Relaxed structures from a DFT study of Fe on Al's site at the threading edge (a-type) dislocation in AlN (P63mc)

They can include metastable forms and reference structures, such as a clean host or a free molecule. Learned potentials proposed many of the starting structures, and made any amorphous part.

The defect in the dipole's cell (Al339FeN340, net moment 5 μB), relaxed in r2SCAN:
680
Lattice="26.4386 0 -0.0002 1.6211 26.9622 -0.0001 0 0 9.9566" pbc="T T T"
Al 20.976 19.088 0.002
Al 23.95 21.872 0.01
N 8.983 9.061 1.821
N 22.198 16.233 1.847
N 18.915 0.21 1.897
N 22.183 0.18 1.897
N 15.617 0.349 1.898
N 25.475 0.26 1.897
N 2.362 0.417 1.897
N 12.294 0.543 1.899
N 5.691 0.585 1.898
N 8.993 0.65 1.9
N 20.565 2.834 1.894
N 23.805 2.844 1.894
N 0.637 2.937 1.896
N 17.32 2.908 1.895
N 3.954 3.099 1.898
N 14.029 3.065 1.898
N 7.319 3.3 1.901
N 10.675 3.282 1.901
N 19.004 5.525 1.892
N 22.187 5.488 1.891
N 25.378 5.529 1.892
N 15.8 5.64 1.897
N 2.165 5.651 1.897
N 12.524 5.847 1.905
N 5.461 5.866 1.905
N 8.984 6.245 1.931
N 20.659 8.192 1.883
N 23.725 8.189 1.883
N 17.614 8.289 1.883
N 26.779 8.284 1.883
N 3.336 8.471 1.88
N 14.627 8.47 1.881
N 11.754 8.743 1.857
N 6.208 8.758 1.856
N 22.193 10.884 1.875
N 25.178 10.946 1.876
N 19.212 10.959 1.876
N 1.684 11.134 1.878
N 16.274 11.148 1.879
N 4.588 11.383 1.872
N 13.371 11.381 1.873
N 7.485 11.626 1.858
N 10.479 11.623 1.858
N 20.721 13.612 1.867
N 23.669 13.597 1.866
N 17.813 13.825 1.876
N 26.583 13.796 1.875
N 3.053 14.039 1.877
N 14.902 14.05 1.877
N 5.984 14.246 1.871
N 11.976 14.248 1.871
N 8.981 14.317 1.869
N 25.057 16.438 1.869
N 19.341 16.483 1.87
N 1.512 16.699 1.877
N 16.44 16.725 1.878
N 4.46 16.89 1.878
N 13.493 16.901 1.877
N 7.466 16.989 1.877
N 10.492 16.993 1.876
N 20.921 19.14 1.863
N 23.491 19.118 1.903
N 26.299 19.342 1.875
N 18.082 19.382 1.873
N 2.836 19.52 1.881
N 15.106 19.546 1.88
N 5.89 19.633 1.882
N 12.059 19.647 1.882
N 8.976 19.678 1.882
N 23.921 21.829 1.903
N 20.39 21.862 1.905
N 27.31 22.04 1.897
N 17.025 22.095 1.896
N 4.148 22.207 1.892
N 13.778 22.249 1.891
N 7.371 22.304 1.89
N 10.573 22.32 1.89
N 22.162 24.474 1.9
N 25.487 24.538 1.901
N 18.836 24.594 1.9
N 2.391 24.712 1.897
N 15.509 24.795 1.896
N 5.7 24.871 1.895
N 12.229 24.93 1.895
N 8.972 24.956 1.895
Al 22.139 20.68 2.387
Al 18.619 21.124 2.447
Al 18.929 2.017 2.473
Al 22.185 1.986 2.474
Al 25.456 2.061 2.475
Al 2.325 2.212 2.475
Al 15.648 2.154 2.474
Al 5.664 2.39 2.475
Al 12.323 2.352 2.475
Al 8.995 2.467 2.475
Al 20.587 4.632 2.476
Al 23.79 4.641 2.476
Al 0.577 4.731 2.478
Al 17.378 4.707 2.477
Al 3.851 4.889 2.48
Al 14.126 4.861 2.479
Al 7.218 5.095 2.497
Al 10.783 5.076 2.501
Al 19.104 7.321 2.48
Al 22.191 7.282 2.479
Al 25.283 7.324 2.48
Al 1.91 7.442 2.483
Al 16.051 7.435 2.482
Al 4.904 7.631 2.484
Al 13.063 7.619 2.484
Al 7.723 7.937 2.492
Al 10.234 7.923 2.49
Al 20.682 9.981 2.479
Al 23.703 9.978 2.479
Al 17.687 10.085 2.48
Al 26.707 10.078 2.48
Al 3.22 10.27 2.478
Al 14.742 10.271 2.478
Al 6.118 10.534 2.474
Al 11.843 10.523 2.473
Al 8.982 10.761 2.472
Al 19.212 12.742 2.478
Al 22.191 12.66 2.477
Al 25.177 12.726 2.478
Al 1.67 12.93 2.477
Al 16.29 12.947 2.476
Al 4.58 13.171 2.475
Al 13.379 13.172 2.475
Al 7.499 13.378 2.477
Al 10.463 13.376 2.477
Al 20.707 15.374 2.475
Al 23.677 15.356 2.477
Al 17.819 15.619 2.475
Al 26.58 15.584 2.476
Al 3.043 15.832 2.476
Al 14.913 15.846 2.476
Al 5.988 16.021 2.477
Al 11.97 16.024 2.477
Al 8.98 16.088 2.477
Al 22.189 17.958 2.464
Al 24.975 18.212 2.474
Al 19.427 18.272 2.466
Al 1.407 18.492 2.475
Al 16.542 18.522 2.474
Al 4.394 18.675 2.476
Al 13.554 18.688 2.475
Al 7.444 18.771 2.475
Al 10.51 18.775 2.475
Al 25.709 21.072 2.452
Al 2.568 21.291 2.468
Al 15.35 21.323 2.466
Al 5.788 21.416 2.471
Al 12.153 21.432 2.471
Al 8.975 21.463 2.472
Al 23.834 23.634 2.463
Al 20.477 23.663 2.459
Al 27.202 23.827 2.47
Al 17.126 23.885 2.467
Al 4.082 23.993 2.472
Al 13.838 24.04 2.471
Al 7.353 24.094 2.472
Al 10.593 24.111 2.472
Al 22.164 26.294 2.469
Al 25.463 26.347 2.471
Al 18.863 26.404 2.47
Al 2.352 26.505 2.473
Al 15.541 26.597 2.471
Al 5.678 26.667 2.473
Al 12.245 26.733 2.472
Al 8.973 26.757 2.473
N 7.692 7.844 4.344
N 10.266 7.833 4.344
N 8.981 10.731 4.33
N 23.686 15.328 4.349
N 22.19 17.901 4.32
N 19.423 18.236 4.347
N 24.974 18.181 4.35
N 18.928 2.037 4.385
N 22.186 2.006 4.384
N 25.457 2.085 4.384
N 2.326 2.241 4.386
N 15.645 2.178 4.386
N 5.668 2.418 4.39
N 12.317 2.379 4.391
N 8.994 2.49 4.391
N 20.589 4.644 4.38
N 0.573 4.748 4.381
N 17.382 4.72 4.382
N 23.79 4.655 4.38
N 3.846 4.91 4.386
N 14.13 4.879 4.387
N 7.231 5.126 4.394
N 10.763 5.11 4.394
N 19.109 7.318 4.372
N 22.191 7.283 4.372
N 25.278 7.324 4.372
N 1.895 7.435 4.37
N 16.065 7.424 4.37
N 4.872 7.606 4.364
N 13.094 7.592 4.364
N 20.679 9.971 4.367
N 23.705 9.969 4.367
N 17.681 10.068 4.367
N 26.712 10.063 4.367
N 3.225 10.25 4.367
N 14.737 10.249 4.367
N 6.122 10.504 4.355
N 11.839 10.493 4.356
N 22.19 12.645 4.361
N 19.199 12.721 4.362
N 25.189 12.708 4.362
N 1.685 12.909 4.366
N 16.275 12.924 4.366
N 4.594 13.149 4.363
N 13.365 13.149 4.364
N 7.506 13.358 4.353
N 10.455 13.356 4.354
N 20.694 15.345 4.35
N 17.807 15.594 4.363
N 26.591 15.562 4.361
N 3.053 15.814 4.367
N 14.903 15.826 4.367
N 5.995 16.007 4.364
N 11.962 16.01 4.364
N 8.979 16.077 4.363
N 1.399 18.477 4.368
N 16.546 18.504 4.369
N 4.391 18.669 4.373
N 13.556 18.68 4.371
N 7.443 18.769 4.372
N 10.51 18.772 4.371
N 22.154 20.727 4.422
N 18.627 21.128 4.39
N 25.692 21.082 4.396
N 2.556 21.302 4.387
N 15.358 21.33 4.384
N 5.783 21.428 4.381
N 12.157 21.441 4.38
N 8.975 21.474 4.379
N 20.476 23.693 4.386
N 23.834 23.657 4.389
N 17.124 23.908 4.385
N 27.201 23.853 4.386
N 4.082 24.018 4.385
N 7.354 24.115 4.383
N 10.594 24.13 4.383
N 13.837 24.06 4.384
N 22.164 26.315 4.388
N 18.86 26.43 4.387
N 25.465 26.372 4.387
N 2.355 26.536 4.386
N 15.536 26.624 4.387
N 5.681 26.696 4.387
N 8.975 26.781 4.386
N 12.242 26.757 4.386
Al 5.446 5.874 4.939
Al 12.536 5.854 4.94
Al 8.981 6.302 4.862
Al 8.983 9.002 4.942
Al 18.911 0.234 4.961
Al 22.184 0.204 4.962
Al 25.479 0.289 4.962
Al 2.365 0.449 4.962
Al 15.613 0.376 4.961
Al 5.694 0.61 4.961
Al 12.29 0.567 4.96
Al 8.992 0.67 4.959
Al 17.319 2.928 4.961
Al 20.566 2.853 4.962
Al 23.806 2.865 4.962
Al 0.637 2.962 4.961
Al 3.953 3.126 4.959
Al 14.028 3.088 4.958
Al 7.319 3.325 4.953
Al 10.674 3.309 4.952
Al 19.009 5.534 4.961
Al 22.188 5.498 4.962
Al 25.375 5.542 4.961
Al 15.81 5.648 4.957
Al 2.155 5.663 4.956
Al 20.659 8.189 4.965
Al 23.725 8.188 4.965
Al 17.617 8.281 4.965
Al 26.776 8.278 4.965
Al 3.33 8.457 4.965
Al 14.633 8.452 4.965
Al 6.212 8.722 4.956
Al 11.751 8.707 4.956
Al 19.204 10.944 4.968
Al 22.192 10.873 4.968
Al 25.185 10.933 4.968
Al 1.694 11.116 4.966
Al 16.263 11.127 4.965
Al 4.6 11.359 4.964
Al 13.359 11.357 4.963
Al 7.497 11.597 4.961
Al 10.468 11.594 4.961
Al 20.712 13.591 4.969
Al 23.675 13.577 4.969
Al 17.798 13.802 4.965
Al 26.597 13.776 4.966
Al 3.069 14.017 4.966
Al 14.887 14.027 4.965
Al 5.997 14.226 4.965
Al 11.962 14.227 4.965
Al 8.981 14.301 4.964
Al 22.195 16.2 4.967
Al 25.061 16.408 4.964
Al 19.334 16.454 4.965
Al 1.518 16.678 4.968
Al 16.433 16.703 4.966
Al 4.466 16.875 4.969
Al 13.487 16.885 4.968
Al 7.468 16.98 4.967
Al 10.489 16.983 4.967
Al 23.464 19.012 4.981
Al 20.947 19.056 4.976
Al 26.271 19.318 4.973
Al 18.109 19.356 4.973
Al 2.821 19.51 4.972
Al 15.118 19.536 4.97
Al 5.885 19.632 4.969
Al 12.063 19.645 4.968
Al 8.976 19.679 4.968
Al 20.361 21.9 4.982
Al 23.93 21.862 4.992
Al 17.028 22.112 4.965
Al 27.306 22.064 4.97
Al 4.145 22.224 4.967
Al 7.371 22.318 4.965
Al 10.574 22.332 4.965
Al 13.781 22.262 4.965
Al 22.159 24.498 4.963
Al 18.83 24.621 4.962
Al 25.491 24.566 4.964
Al 2.393 24.741 4.964
Al 15.507 24.818 4.962
Al 5.702 24.896 4.964
Al 12.228 24.95 4.962
Al 8.974 24.976 4.963
N 11.754 8.743 6.836
N 6.208 8.759 6.835
N 8.983 9.061 6.8
N 7.485 11.626 6.836
N 10.479 11.623 6.836
N 20.721 13.614 6.846
N 23.669 13.598 6.845
N 5.984 14.246 6.85
N 11.976 14.248 6.85
N 8.981 14.316 6.848
N 22.198 16.235 6.824
N 25.057 16.437 6.839
N 19.34 16.483 6.849
N 20.915 19.137 6.831
N 23.495 19.119 6.83
N 18.914 0.21 6.875
N 22.183 0.18 6.875
N 15.617 0.349 6.876
N 25.476 0.261 6.876
N 2.362 0.418 6.875
N 12.294 0.543 6.877
N 5.691 0.585 6.877
N 8.993 0.65 6.878
N 20.565 2.834 6.872
N 23.805 2.844 6.872
N 0.637 2.937 6.874
N 17.32 2.908 6.874
N 3.954 3.099 6.876
N 14.029 3.065 6.876
N 7.319 3.3 6.879
N 10.675 3.282 6.879
N 19.004 5.525 6.87
N 22.187 5.488 6.869
N 25.378 5.529 6.871
N 15.8 5.64 6.875
N 2.165 5.651 6.875
N 12.524 5.847 6.883
N 5.461 5.866 6.884
N 8.984 6.245 6.91
N 20.659 8.192 6.861
N 23.725 8.189 6.861
N 17.614 8.289 6.862
N 26.779 8.284 6.862
N 3.337 8.472 6.858
N 14.627 8.47 6.859
N 22.193 10.885 6.853
N 25.178 10.946 6.854
N 19.212 10.96 6.855
N 1.684 11.135 6.856
N 16.273 11.148 6.857
N 4.588 11.383 6.85
N 13.371 11.381 6.851
N 17.812 13.825 6.855
N 26.583 13.797 6.853
N 3.053 14.039 6.855
N 14.902 14.05 6.855
N 1.511 16.7 6.857
N 16.439 16.724 6.856
N 4.46 16.89 6.856
N 13.493 16.901 6.855
N 7.466 16.989 6.855
N 10.491 16.993 6.855
N 26.304 19.347 6.85
N 18.081 19.38 6.854
N 2.836 19.519 6.859
N 15.106 19.546 6.859
N 5.89 19.633 6.861
N 12.059 19.647 6.86
N 8.976 19.678 6.861
N 23.919 21.836 6.887
N 20.38 21.866 6.871
N 27.31 22.043 6.876
N 17.024 22.095 6.872
N 4.148 22.207 6.871
N 13.777 22.249 6.869
N 7.371 22.304 6.869
N 10.572 22.32 6.868
N 22.161 24.475 6.879
N 25.488 24.54 6.879
N 18.835 24.595 6.877
N 2.391 24.712 6.875
N 15.509 24.796 6.874
N 5.7 24.871 6.873
N 12.229 24.93 6.873
N 8.972 24.956 6.873
Al 22.204 17.97 7.424
Al 24.968 18.22 7.433
Al 22.12 20.686 7.352
Al 18.613 21.124 7.43
Al 25.706 21.074 7.422
Al 2.567 21.291 7.444
Al 15.349 21.323 7.445
Al 5.787 21.416 7.449
Al 12.153 21.432 7.449
Al 23.835 23.636 7.442
Al 20.476 23.665 7.441
Al 27.202 23.828 7.447
Al 17.125 23.885 7.446
Al 4.082 23.993 7.45
Al 13.838 24.04 7.449
Al 22.164 26.295 7.448
Al 25.463 26.348 7.449
Al 18.863 26.405 7.449
Al 15.541 26.597 7.45
Al 18.929 2.017 7.452
Al 22.185 1.986 7.452
Al 25.456 2.061 7.453
Al 2.325 2.212 7.454
Al 15.648 2.154 7.452
Al 5.664 2.39 7.453
Al 12.323 2.352 7.453
Al 8.994 2.467 7.453
Al 20.587 4.632 7.454
Al 23.79 4.641 7.455
Al 0.577 4.731 7.456
Al 17.378 4.707 7.455
Al 3.851 4.889 7.458
Al 14.126 4.861 7.457
Al 7.218 5.095 7.476
Al 10.783 5.076 7.479
Al 19.104 7.321 7.458
Al 22.191 7.283 7.457
Al 25.283 7.324 7.458
Al 1.91 7.442 7.461
Al 16.051 7.435 7.46
Al 4.904 7.631 7.462
Al 13.063 7.619 7.462
Al 7.723 7.937 7.47
Al 10.234 7.923 7.468
Al 20.682 9.981 7.457
Al 23.703 9.978 7.457
Al 17.687 10.085 7.458
Al 26.707 10.078 7.458
Al 3.22 10.27 7.456
Al 14.742 10.271 7.456
Al 6.118 10.534 7.452
Al 11.843 10.523 7.452
Al 8.982 10.761 7.45
Al 19.213 12.743 7.456
Al 22.191 12.661 7.455
Al 25.177 12.727 7.456
Al 1.67 12.931 7.455
Al 16.29 12.947 7.454
Al 4.58 13.171 7.454
Al 13.379 13.172 7.453
Al 7.499 13.378 7.455
Al 10.463 13.376 7.455
Al 20.709 15.378 7.455
Al 23.678 15.358 7.453
Al 17.819 15.619 7.454
Al 26.577 15.586 7.455
Al 3.043 15.832 7.455
Al 14.913 15.846 7.454
Al 5.988 16.021 7.456
Al 11.97 16.024 7.455
Al 8.98 16.088 7.455
Al 19.43 18.271 7.45
Al 1.404 18.494 7.456
Al 16.541 18.521 7.454
Al 4.394 18.675 7.454
Al 13.554 18.688 7.454
Al 7.444 18.771 7.454
Al 10.51 18.775 7.453
Al 8.975 21.463 7.45
Al 7.353 24.094 7.451
Al 10.593 24.111 7.451
Al 2.352 26.506 7.451
Al 5.678 26.667 7.451
Al 12.245 26.733 7.45
Al 8.973 26.757 7.451
N 25.278 7.324 9.35
N 1.896 7.434 9.348
N 16.065 7.424 9.349
N 4.873 7.606 9.342
N 13.094 7.592 9.343
N 7.693 7.844 9.322
N 10.266 7.833 9.322
N 20.679 9.971 9.345
N 23.705 9.969 9.345
N 17.681 10.069 9.346
N 26.712 10.063 9.345
N 3.226 10.248 9.345
N 14.738 10.25 9.345
N 6.122 10.504 9.333
N 11.84 10.494 9.334
N 8.982 10.731 9.308
N 22.191 12.644 9.339
N 19.2 12.723 9.341
N 25.19 12.706 9.34
N 1.687 12.906 9.344
N 16.276 12.925 9.345
N 4.595 13.149 9.342
N 13.366 13.15 9.342
N 7.506 13.358 9.332
N 10.455 13.356 9.332
N 20.7 15.348 9.331
N 23.688 15.326 9.327
N 17.812 15.598 9.342
N 26.596 15.552 9.341
N 3.054 15.813 9.345
N 14.905 15.826 9.346
N 5.996 16.008 9.343
N 11.963 16.01 9.342
N 8.98 16.077 9.341
N 22.204 17.902 9.287
N 25.018 18.142 9.303
N 19.448 18.244 9.332
N 1.405 18.479 9.349
N 16.554 18.504 9.348
N 7.444 18.769 9.35
N 10.511 18.772 9.35
N 18.928 2.037 9.363
N 22.186 2.006 9.362
N 25.458 2.086 9.362
N 2.327 2.242 9.364
N 15.645 2.178 9.365
N 5.668 2.418 9.369
N 12.316 2.379 9.369
N 8.994 2.49 9.369
N 20.588 4.644 9.358
N 0.573 4.749 9.36
N 17.382 4.72 9.36
N 23.79 4.656 9.358
N 3.846 4.91 9.365
N 14.13 4.879 9.365
N 7.231 5.126 9.372
N 10.763 5.11 9.372
N 19.109 7.318 9.35
N 22.191 7.283 9.35
N 4.393 18.669 9.351
N 13.559 18.68 9.35
N 22.029 20.787 9.372
N 18.621 21.134 9.37
N 25.697 21.082 9.368
N 2.558 21.303 9.365
N 15.358 21.331 9.363
N 5.784 21.428 9.36
N 12.157 21.441 9.358
N 8.975 21.474 9.357
N 20.471 23.699 9.366
N 23.837 23.662 9.369
N 17.123 23.91 9.364
N 27.202 23.854 9.365
N 4.082 24.019 9.363
N 7.354 24.115 9.361
N 10.594 24.13 9.361
N 13.837 24.061 9.362
N 22.164 26.316 9.367
N 18.858 26.431 9.366
N 25.465 26.373 9.365
N 2.355 26.537 9.364
N 15.536 26.624 9.365
N 5.682 26.696 9.365
N 8.975 26.781 9.365
N 12.242 26.757 9.365
Al 8.981 6.302 9.84
Al 18.911 0.234 9.939
Al 22.184 0.204 9.94
Al 25.479 0.29 9.94
Al 2.366 0.449 9.941
Al 15.612 0.376 9.939
Al 5.694 0.611 9.939
Al 12.29 0.567 9.938
Al 8.992 0.67 9.938
Al 17.319 2.928 9.939
Al 20.566 2.853 9.94
Al 23.806 2.865 9.94
Al 0.637 2.963 9.939
Al 3.953 3.126 9.937
Al 14.028 3.088 9.937
Al 7.319 3.325 9.931
Al 10.674 3.309 9.931
Al 19.009 5.534 9.939
Al 22.187 5.498 9.94
Al 25.375 5.541 9.939
Al 15.81 5.648 9.935
Al 2.155 5.662 9.935
Al 5.446 5.874 9.917
Al 12.536 5.854 9.918
Al 20.659 8.189 9.944
Al 23.725 8.187 9.943
Al 17.617 8.281 9.944
Al 26.776 8.278 9.944
Al 3.33 8.456 9.943
Al 14.633 8.453 9.943
Al 6.212 8.722 9.934
Al 11.751 8.707 9.934
Al 8.983 9.002 9.92
Al 19.205 10.945 9.946
Al 22.193 10.873 9.946
Al 25.186 10.932 9.946
Al 1.695 11.115 9.944
Al 16.264 11.128 9.944
Al 4.6 11.359 9.942
Al 13.359 11.357 9.942
Al 7.497 11.597 9.94
Al 10.468 11.594 9.939
Al 20.713 13.593 9.946
Al 23.676 13.575 9.947
Al 17.8 13.804 9.943
Al 26.6 13.77 9.945
Al 3.069 14.017 9.943
Al 14.888 14.027 9.943
Al 5.997 14.226 9.944
Al 11.963 14.228 9.943
Al 8.981 14.301 9.942
Al 22.203 16.202 9.948
Al 25.066 16.395 9.947
Al 19.342 16.46 9.943
Al 1.517 16.678 9.944
Al 16.437 16.703 9.945
Al 4.467 16.875 9.947
Al 13.488 16.885 9.946
Al 7.468 16.98 9.945
Al 10.49 16.983 9.945
Al 18.12 19.36 9.948
Al 15.123 19.535 9.948
Al 5.886 19.633 9.947
Al 12.065 19.645 9.946
Al 8.977 19.679 9.946
Al 17.029 22.112 9.944
Al 27.311 22.064 9.947
Al 4.146 22.225 9.945
Al 7.371 22.318 9.944
Al 10.574 22.332 9.943
Al 13.781 22.262 9.943
Al 22.156 24.499 9.94
Al 18.83 24.621 9.94
Al 25.493 24.569 9.943
Al 2.394 24.742 9.943
Al 15.507 24.819 9.94
Al 5.703 24.896 9.942
Al 12.228 24.95 9.94
Al 8.974 24.976 9.941
Fe 23.507 19.112 9.952
Al 26.272 19.315 9.952
Al 2.825 19.512 9.951
Al 20.379 21.894 9.952
